Relaxed structures from a DFT study of randomly placed Ti vacancies in TiN (Fm-3m); 2.9 per 100 lattice sites, or 6% of the Ti sites

They can include metastable forms, forms that only their symmetry keeps from distorting, and reference structures, such as a clean host or a free molecule. Many lattices were held, and may come from another functional. Learned potentials proposed many of the starting structures, and made any amorphous part.

A periodic cell (104 N and 98 Ti atoms), relaxed in PBEsol with the lattice free:
202
Lattice="6.3004 -8.3965 6.2907 -10.5014 -6.2974 0.0007 4.2021 -6.2986 -10.4878" pbc="T T T"
N -4.195 -14.752 -8.38
N -2.045 -12.593 -8.383
Ti 0.036 -12.598 -8.398
Ti -2.164 -10.53 -8.387
N -0.009 -10.485 -8.386
Ti 2.106 -10.488 -8.394
N -4.21 -10.433 -8.397
N -2.114 -8.395 -8.388
N 2.114 -8.392 -8.403
Ti 4.261 -8.336 -8.386
Ti 2.022 -6.287 -8.353
N 4.148 -6.307 -8.395
Ti -0.002 -8.338 -8.348
N 0.096 -16.698 -6.294
Ti -4.143 -14.695 -6.325
Ti -0.071 -14.69 -6.33
N 2.099 -14.696 -6.284
N -2.1 -14.643 -6.29
Ti -2.155 -12.558 -6.34
N -0.008 -12.607 -6.287
Ti 2.108 -12.596 -6.28
N 4.196 -12.594 -6.286
Ti 6.301 -12.543 -6.277
N -6.306 -10.5 -6.287
Ti -4.196 -10.539 -6.348
N -2.097 -10.471 -6.296
Ti 0.005 -10.54 -6.3
N 2.074 -10.482 -6.284
Ti 4.15 -10.479 -6.288
N 6.243 -10.488 -6.289
N -4.205 -8.397 -6.303
Ti -2.051 -8.351 -6.305
N -0.003 -8.441 -6.292
N 4.2 -8.396 -6.292
Ti 2.039 -8.334 -6.338
N 2.166 -6.299 -6.295
Ti 4.295 -6.319 -6.339
Ti 2.061 -4.266 -6.298
N -4.181 -12.6 -6.238
Ti -0.034 -16.797 -4.252
N -0.002 -14.706 -4.254
Ti 6.309 -14.682 -4.268
Ti 8.466 -12.556 -4.3
N 2.096 -8.393 -4.251
Ti 0.01 -4.264 -4.252
N -0.001 -18.89 -4.156
Ti 2.045 -18.925 -4.18
N -2.09 -16.8 -4.159
N 2.089 -16.802 -4.195
Ti 4.206 -16.788 -4.184
N 6.308 -16.791 -4.188
N -4.2 -14.699 -4.202
Ti -2.05 -14.738 -4.211
Ti 2.034 -14.703 -4.163
N 4.193 -14.692 -4.18
N 8.411 -14.68 -4.194
N -2.097 -12.601 -4.202
N 2.088 -12.589 -4.19
Ti 4.189 -12.596 -4.185
N 6.319 -12.588 -4.19
Ti -6.295 -10.509 -4.203
N -4.2 -10.498 -4.209
Ti -2.103 -10.483 -4.197
N -0.004 -10.492 -4.195
N 4.202 -10.491 -4.196
Ti 6.363 -10.489 -4.238
N -6.31 -8.394 -4.204
Ti -4.215 -8.384 -4.216
N -2.098 -8.394 -4.199
Ti 4.142 -8.392 -4.169
Ti 0.042 -8.349 -4.203
N -4.197 -6.301 -4.205
Ti -2.047 -6.306 -4.247
N 0.005 -6.301 -4.152
Ti 2.064 -6.339 -4.203
N 4.202 -6.305 -4.212
N 2.102 -4.204 -4.198
Ti -4.18 -12.616 -4.137
Ti -0.009 -12.643 -4.143
Ti 2.087 -10.438 -4.143
N 6.305 -14.686 -2.152
Ti 0.043 -18.979 -2.07
N -0.004 -16.861 -2.109
Ti -2.034 -16.763 -2.065
Ti 2.024 -16.707 -2.1
Ti -4.191 -14.699 -2.115
N -2.132 -14.701 -2.107
N 2.15 -14.696 -2.104
Ti 4.292 -14.687 -2.053
Ti 2.055 -12.683 -2.097
N -4.2 -12.597 -2.102
Ti -2.039 -12.646 -2.104
N 4.193 -12.587 -2.098
Ti 6.311 -12.627 -2.064
N 8.416 -12.592 -2.111
N 0.003 -12.538 -2.1
N -6.308 -10.506 -2.116
Ti -4.214 -10.493 -2.103
N -2.091 -10.5 -2.101
N 2.097 -10.547 -2.102
Ti 4.154 -10.455 -2.103
N 6.308 -10.494 -2.108
Ti 0.055 -10.403 -2.099
N -8.403 -8.372 -2.09
Ti -6.309 -8.388 -2.095
N -4.224 -8.397 -2.099
Ti -2.147 -8.39 -2.104
N -0.054 -8.381 -2.104
N 4.232 -8.398 -2.102
N -6.312 -6.291 -2.067
Ti -4.198 -6.299 -2.084
N -2.088 -6.306 -2.105
Ti 0.059 -6.348 -2.058
N 2.099 -6.251 -2.102
Ti 4.132 -6.344 -2.108
Ti -2.089 -4.208 -2.102
N 0.012 -4.227 -2.103
Ti 2.102 -4.163 -2.105
Ti 0.015 -2.142 -2.097
Ti 2.009 -14.691 -0.051
Ti -4.212 -12.609 -0.062
Ti -0.009 -12.635 -0.063
Ti 2.104 -10.453 -0.056
N -2.105 -16.799 -0.002
Ti -0.009 -16.75 -0.047
N -4.204 -14.675 -0.002
Ti -2.046 -14.679 -0.031
N -0.014 -14.692 0.047
N 4.139 -14.693 -0.008
N -2.107 -12.589 0
N 2.103 -12.59 -0.009
Ti 4.249 -12.646 -0.014
N 6.308 -12.537 -0.011
Ti -6.309 -10.502 -0.034
N -4.205 -10.499 0.016
Ti -2.108 -10.496 -0.007
N 0.002 -10.502 -0.006
N 4.206 -10.499 -0.011
Ti 6.302 -10.432 -0.016
N -6.311 -8.399 0.014
Ti -4.215 -8.399 0.022
N -2.095 -8.403 0
Ti 0.058 -8.398 -0.04
Ti 4.147 -8.387 -0.044
Ti 2.121 -6.353 -0.041
N -8.41 -6.287 -0.041
Ti -6.365 -6.293 0.044
N -4.209 -6.3 0.006
Ti -2.093 -6.311 0.005
N 0.015 -6.299 0.019
N 4.201 -6.295 0.01
N -6.308 -4.196 0.01
Ti -4.194 -4.205 0.019
N -2.087 -4.206 -0.001
Ti 0.025 -4.199 0.019
N 2.107 -4.2 0.01
Ti -2.094 -2.096 0.014
N 0.008 -2.098 0.001
N 2.102 -8.401 0.055
Ti -8.404 -8.342 0.067
Ti -2.11 -16.786 2.067
N -2.109 -14.683 2.08
Ti -0.012 -14.686 2.148
Ti -4.209 -14.632 2.144
N -4.208 -12.587 2.059
Ti -2.146 -12.584 2.14
N -0.004 -12.596 2.091
Ti 2.105 -12.612 2.077
N 4.21 -12.606 2.086
N -6.301 -10.504 2.062
N -2.112 -10.499 2.107
Ti 0.015 -10.503 2.098
N 2.112 -10.5 2.083
Ti 4.214 -10.504 2.082
N 6.303 -10.498 2.091
Ti -6.344 -8.401 2.141
N -4.209 -8.414 2.091
Ti -2.095 -8.411 2.109
N 0.006 -8.406 2.095
N 4.206 -8.389 2.094
N -2.09 -6.298 2.106
Ti -0.01 -6.31 2.1
N 2.117 -6.313 2.101
N 0.012 -4.191 2.109
Ti -4.255 -10.546 2.221
Ti 2.111 -8.386 2.166
Ti 4.244 -6.263 2.226
Ti 2.155 -4.248 2.159
N -4.196 -14.748 4.196
Ti -2.157 -14.648 4.161
N -2.037 -12.597 4.2
Ti 0.041 -12.599 4.212
N 2.123 -12.606 4.194
Ti -2.122 -10.549 4.205
N 0.007 -10.496 4.198
Ti 2.108 -10.52 4.193
N 4.211 -10.508 4.192
Ti -0.006 -8.398 4.206
N 2.104 -8.405 4.198
Ti 4.266 -8.404 4.195
N 4.109 -6.396 4.199
Ti -4.161 -14.662 6.285

A periodic cell (104 N and 98 Ti atoms), relaxed in PBEsol with the lattice free:
202
Lattice="-10.4939 0.0012 -6.2989 -4.2028 8.3846 8.4055 4.2018 8.3857 -8.4071" pbc="T T T"
Ti -4.192 8.338 -12.631
N -6.304 8.378 -12.609
N 0.008 8.375 -10.559
N -6.3 6.294 -10.501
Ti -8.387 6.373 -10.465
Ti -6.359 8.397 -10.457
N -4.204 8.381 -10.493
Ti -2.052 8.372 -10.454
N -6.31 10.483 -10.488
Ti -4.204 10.47 -10.493
Ti -4.215 6.293 -10.441
Ti -8.393 4.108 -8.471
N -8.404 10.582 -8.503
N -6.301 4.195 -8.406
N -8.399 6.224 -8.406
Ti -6.372 6.337 -8.395
N -4.206 6.3 -8.382
Ti -2.034 6.329 -8.396
N -6.293 8.398 -8.398
Ti -4.208 8.404 -8.385
N -2.126 8.387 -8.4
N 2.166 8.381 -8.432
Ti -2.02 10.441 -8.401
Ti -6.462 10.461 -8.358
N -4.2 10.475 -8.394
N -6.313 12.569 -8.396
Ti -8.436 12.615 -8.319
Ti 0.012 6.335 -6.353
Ti 2.049 8.388 -6.404
N -6.304 2.084 -6.303
Ti -10.487 4.188 -6.31
N -8.4 4.196 -6.307
Ti -6.314 4.192 -6.308
N -4.201 4.197 -6.293
Ti -2.086 4.197 -6.304
N -10.489 6.31 -6.299
Ti -8.403 6.282 -6.346
N -6.305 6.309 -6.301
Ti -4.203 6.308 -6.32
N -2.094 6.298 -6.298
N 2.105 6.29 -6.308
Ti -10.378 8.445 -6.344
Ti -6.435 8.431 -6.338
N -4.201 8.398 -6.304
Ti -2.024 8.389 -6.343
N -6.25 10.484 -6.309
Ti -4.156 10.483 -6.306
N -2.071 10.483 -6.3
Ti 0.004 10.473 -6.31
N 2.101 10.478 -6.323
Ti -10.393 12.577 -6.265
N -8.412 12.591 -6.296
Ti -6.429 12.578 -6.307
N -4.195 12.572 -6.302
Ti -2.015 12.575 -6.263
N -6.238 14.667 -6.304
Ti -10.4 16.711 -6.314
Ti -8.395 2.134 -6.244
N -8.402 8.302 -6.205
N 0.014 8.386 -6.245
N 2.093 8.404 -4.278
Ti -6.363 10.486 -4.265
Ti -8.398 12.581 -4.292
Ti -10.461 14.682 -4.252
Ti -6.36 14.671 -4.259
Ti -10.495 2.082 -4.206
N -8.399 2.079 -4.174
Ti -6.292 2.081 -4.194
N -4.218 2.087 -4.196
N -10.502 4.19 -4.199
Ti -8.4 4.183 -4.168
N -6.301 4.191 -4.204
Ti -4.202 4.203 -4.189
N -2.088 4.192 -4.206
Ti 0.061 4.158 -4.199
N 2.105 4.247 -4.215
Ti -10.486 6.292 -4.194
N -8.399 6.29 -4.191
Ti -6.312 6.3 -4.205
N -4.197 6.3 -4.213
Ti -2.082 6.298 -4.198
N 0.012 6.282 -4.208
N -10.49 8.396 -4.202
Ti -8.408 8.442 -4.194
N -6.313 8.398 -4.215
Ti -4.202 8.399 -4.212
N -2.077 8.397 -4.208
N 0.016 10.433 -4.198
Ti -10.486 10.486 -4.2
N -4.197 10.488 -4.216
Ti -2.008 10.522 -4.192
Ti 2.051 10.487 -4.217
N -10.497 12.581 -4.188
N -6.326 12.577 -4.208
Ti -4.246 12.579 -4.216
N -2.148 12.578 -4.202
N -4.2 14.669 -4.2
Ti 0.068 8.363 -4.114
N -8.405 10.488 -4.119
N -8.408 14.67 -4.125
Ti -4.2 2.032 -2.064
N -6.298 2.086 -2.088
N -2.092 2.089 -2.109
Ti 0.056 2.085 -2.139
N -12.533 4.192 -2.12
Ti -10.482 4.179 -2.09
N -8.386 4.189 -2.079
Ti -6.297 4.194 -2.097
N -4.193 4.185 -2.119
Ti -2.094 4.19 -2.105
N 0.006 4.192 -2.106
N -10.511 6.289 -2.092
Ti -8.402 6.285 -2.079
N -6.298 6.29 -2.097
Ti -4.2 6.308 -2.119
N -2.086 6.296 -2.106
Ti 0.065 6.329 -2.094
N -12.593 8.325 -2.098
Ti -10.558 8.438 -2.092
N -8.41 8.388 -2.082
Ti -6.292 8.39 -2.1
N -4.205 8.394 -2.106
Ti -2.122 8.399 -2.101
N -0.03 8.401 -2.087
N -10.447 10.483 -2.095
N -6.289 10.489 -2.109
Ti -4.22 10.491 -2.129
N -2.081 10.489 -2.121
Ti 0.119 10.506 -2.094
Ti -10.546 12.537 -2.101
N -8.41 12.581 -2.096
Ti -6.309 12.585 -2.097
N -4.188 12.585 -2.106
Ti -2.02 12.579 -2.133
Ti 0.053 14.638 -2.095
N -6.309 14.674 -2.105
Ti -4.204 14.706 -2.064
N -2.09 14.669 -2.105
Ti -8.362 10.495 -2.041
N 0.011 12.58 -2.037
Ti -4.191 4.236 -0.058
N -12.602 6.294 -0.067
Ti -2.114 10.485 -0.054
N -4.186 2.147 -0.003
Ti -2.148 2.055 -0.008
N 0 2.078 -0.008
Ti -8.399 4.18 0.019
N -6.292 4.183 0.014
N -2.095 4.187 -0.009
Ti -10.572 6.281 0.043
N -8.407 6.282 0.01
Ti -6.281 6.289 0.01
N -4.185 6.309 0.005
Ti -2.087 6.305 0
Ti -12.596 8.378 -0.005
N -10.504 8.377 0.003
Ti -8.403 8.375 0.018
N -6.304 8.385 0.007
Ti -4.199 8.395 -0.002
N -2.077 8.397 0.001
Ti -10.563 10.471 -0.032
N -8.412 10.482 0.021
Ti -6.281 10.482 0.02
N -4.197 10.467 0.005
N -0.05 10.487 -0.004
Ti -4.21 12.528 -0.007
Ti -8.403 12.583 0.018
N -6.305 12.587 0
N -2.094 12.58 -0.004
N -4.204 14.624 -0.003
Ti -2.17 14.701 -0.014
N -0.067 14.669 -0.002
N -12.602 10.458 0.059
N -4.186 4.189 2.037
N -2.092 10.489 2.038
Ti -2.15 4.179 2.108
Ti -8.352 6.271 2.102
N -6.273 6.282 2.114
N -2.097 6.29 2.089
Ti -10.566 8.337 2.101
N -12.587 8.426 2.104
N -8.404 8.376 2.092
Ti -6.279 8.384 2.115
N -4.183 8.384 2.109
Ti -2.091 8.445 2.136
Ti -8.411 10.479 2.089
N -6.292 10.481 2.112
Ti -2.101 12.531 2.132
N -4.191 12.586 2.099
Ti -4.201 6.254 2.16
Ti -4.151 10.485 2.159
Ti -6.234 6.242 4.209
Ti -2.153 6.198 4.161
N -4.192 6.349 4.212
N -10.503 8.371 4.211
Ti -8.41 8.36 4.159
N -6.292 8.379 4.21
Ti -4.133 8.46 4.212
Ti -6.352 10.479 4.201
N -4.251 10.493 4.207
Ti -6.338 8.375 6.344
N -4.201 8.374 6.303

A periodic cell (104 N and 98 Ti atoms), relaxed in PBEsol with the lattice free:
202
Lattice="0.0016 -8.3987 8.4052 -4.1983 8.3948 8.4006 -12.586 -2.0951 -2.0992" pbc="T T T"
N -12.564 -2.093 -0.001
Ti -10.49 -2.103 -0.001
N -8.382 -2.114 -0.005
Ti -8.33 -0.021 0.005
Ti -6.29 -2.091 0.102
Ti -4.277 0.028 0.057
N -12.606 -4.204 2.107
Ti -10.533 -4.206 2.095
N -8.451 -4.207 2.083
Ti -12.593 -2.09 2.103
N -10.477 -2.109 2.095
Ti -8.278 -2.111 2.092
N -6.291 -2.108 2.105
Ti -4.304 -2.103 2.111
N -2.111 -2.097 2.113
N -12.598 0.011 2.1
Ti -10.518 -0.013 2.092
N -8.446 -0.027 2.104
N -4.146 0.006 2.104
Ti -2.061 0.008 2.103
Ti -8.335 2.043 2.1
Ti -4.284 2.072 2.1
N -2.113 2.105 2.115
N -8.395 -6.297 4.133
Ti -8.337 -4.232 4.135
Ti -6.304 -2.129 4.107
Ti -8.325 -0.019 4.133
Ti -4.273 0.002 4.15
N -12.576 -6.297 4.207
Ti -10.416 -6.294 4.235
Ti -6.36 -6.249 4.19
Ti -12.596 -4.206 4.213
N -10.479 -4.2 4.205
Ti -4.221 -4.235 4.18
N -2.113 -4.143 4.206
N -12.581 -2.105 4.203
Ti -10.469 -2.109 4.19
N -8.383 -2.099 4.171
N -4.21 -2.1 4.207
Ti -2.097 -2.053 4.197
Ti -12.586 -0.001 4.204
N -10.476 -0.007 4.192
N -2.124 0.016 4.204
Ti -14.69 2.106 4.196
N -12.577 2.095 4.194
Ti -10.463 2.093 4.182
N -8.393 2.084 4.216
Ti -6.314 2.077 4.151
N -4.21 2.096 4.195
Ti -2.09 2.083 4.181
N -6.307 4.187 4.189
N -6.296 -4.204 4.282
N -6.298 -0.01 4.263
Ti -4.15 -6.287 6.25
Ti -2.104 -4.245 6.25
N -8.391 -4.11 6.187
Ti -12.575 -10.48 6.3
N -8.373 -8.46 6.297
N -12.572 -8.389 6.299
Ti -10.413 -8.345 6.302
Ti -6.339 -8.331 6.261
Ti -12.623 -6.295 6.309
N -10.514 -6.291 6.308
N -6.254 -6.293 6.308
N -12.563 -4.206 6.304
Ti -10.339 -4.241 6.335
N -4.226 -4.203 6.309
Ti -12.564 -2.116 6.312
N -10.465 -2.116 6.306
Ti -8.377 -2.095 6.294
N -6.31 -2.114 6.311
Ti -4.231 -2.116 6.313
N -2.116 -2.111 6.3
Ti -14.68 -0.005 6.312
N -12.575 -0.006 6.302
Ti -10.468 -0.003 6.296
N -8.388 0.02 6.296
N -4.211 -0.008 6.301
Ti -2.11 -0.004 6.306
N -14.681 2.094 6.3
Ti -12.568 2.107 6.313
N -10.481 2.101 6.306
Ti -8.392 2.099 6.308
N -6.301 2.1 6.289
Ti -4.218 2.091 6.294
N -2.11 2.099 6.301
Ti -14.687 4.195 6.297
N -12.579 4.179 6.294
Ti -10.474 4.203 6.253
N -8.395 4.21 6.327
Ti -6.314 4.209 6.31
N -4.208 4.2 6.299
Ti -12.561 6.25 6.29
N -2.093 -6.295 6.356
Ti -6.433 -4.256 6.381
Ti -6.312 -0.005 6.351
Ti -8.411 6.323 6.352
N -6.298 -8.39 8.339
N -8.388 -1.992 8.312
N -10.487 4.204 8.344
Ti -12.566 -8.375 8.402
N -10.465 -8.388 8.402
N -2.11 -8.392 8.405
N -12.56 -6.293 8.396
Ti -10.321 -6.262 8.367
Ti -6.391 -6.296 8.417
N -4.212 -6.293 8.398
Ti -12.611 -4.204 8.401
N -10.5 -4.206 8.395
N -6.281 -4.2 8.42
Ti -4.172 -4.215 8.412
N -2.105 -4.202 8.398
Ti -14.691 -2.089 8.407
N -12.562 -2.107 8.406
Ti -10.354 -2.15 8.436
N -4.226 -2.106 8.407
Ti -2.106 -2.099 8.397
N -14.679 -0.003 8.412
Ti -12.555 -0.02 8.398
N -10.47 -0.006 8.409
N -6.305 0 8.435
Ti -4.219 -0.005 8.414
N -2.101 -0.006 8.406
Ti -14.694 2.092 8.41
N -12.577 2.093 8.386
N -8.39 2.121 8.423
Ti -6.311 2.119 8.396
N -4.205 2.097 8.412
Ti -16.779 4.194 8.407
N -14.669 4.193 8.399
N -6.305 4.208 8.422
Ti -4.205 4.194 8.401
N -8.399 6.313 8.434
Ti -6.299 6.311 8.427
N -4.203 6.3 8.402
N -8.379 -6.406 8.491
Ti -2.106 -6.307 8.459
Ti -6.421 -2.137 8.458
Ti -8.389 0.019 8.482
Ti -10.473 2.14 8.465
Ti -12.521 4.204 8.451
Ti -8.449 4.205 8.472
Ti -12.517 2.138 10.449
Ti -12.581 -6.283 10.485
N -10.466 -6.302 10.486
N -6.307 -6.239 10.495
Ti -14.692 -4.188 10.506
N -12.564 -4.201 10.489
Ti -10.346 -4.166 10.468
N -4.226 -4.201 10.501
Ti -2.104 -4.204 10.508
Ti -6.44 -4.131 10.455
N -14.703 -2.091 10.501
Ti -12.61 -2.121 10.494
N -10.504 -2.124 10.489
N -6.267 -2.087 10.511
Ti -4.167 -2.1 10.501
N -2.099 -2.102 10.504
Ti -10.438 -0.074 10.518
Ti -14.632 0.005 10.51
N -12.549 -0.003 10.502
Ti -6.344 0.008 10.544
N -4.214 0.001 10.512
N -8.389 0.077 10.518
N -10.485 2.046 10.514
N -14.68 2.097 10.508
N -6.304 2.109 10.462
N -8.337 4.22 10.522
N -4.185 4.191 10.511
N -8.39 -4.309 10.598
Ti -4.249 2.095 10.558
Ti -8.409 2.183 10.562
Ti -6.26 4.161 10.569
Ti -10.424 -2.106 12.545
N -14.683 -4.194 12.601
Ti -12.571 -4.206 12.573
N -10.475 -4.2 12.569
Ti -8.387 -4.16 12.607
Ti -4.219 -4.201 12.589
N -2.106 -4.199 12.602
Ti -14.68 -2.091 12.604
N -12.571 -2.096 12.596
Ti -6.36 -2.13 12.551
N -4.219 -2.095 12.6
N -14.679 0.005 12.606
Ti -12.57 0.047 12.632
N -10.475 0.006 12.589
Ti -8.36 0.033 12.568
N -6.307 -0.049 12.609
Ti -4.248 0.044 12.609
N -8.455 2.107 12.607
N -4.147 2.098 12.609
Ti -4.249 4.14 12.618
N -8.39 -2.087 12.675
N -14.667 -2.092 14.704
N -10.485 -2.093 14.706
N -6.308 -2.088 14.707
Ti -4.216 -2.097 14.696
N -8.404 0.013 14.71
Ti -6.307 0.044 14.664
N -4.203 0.004 14.703
Ti -4.25 2.104 14.665
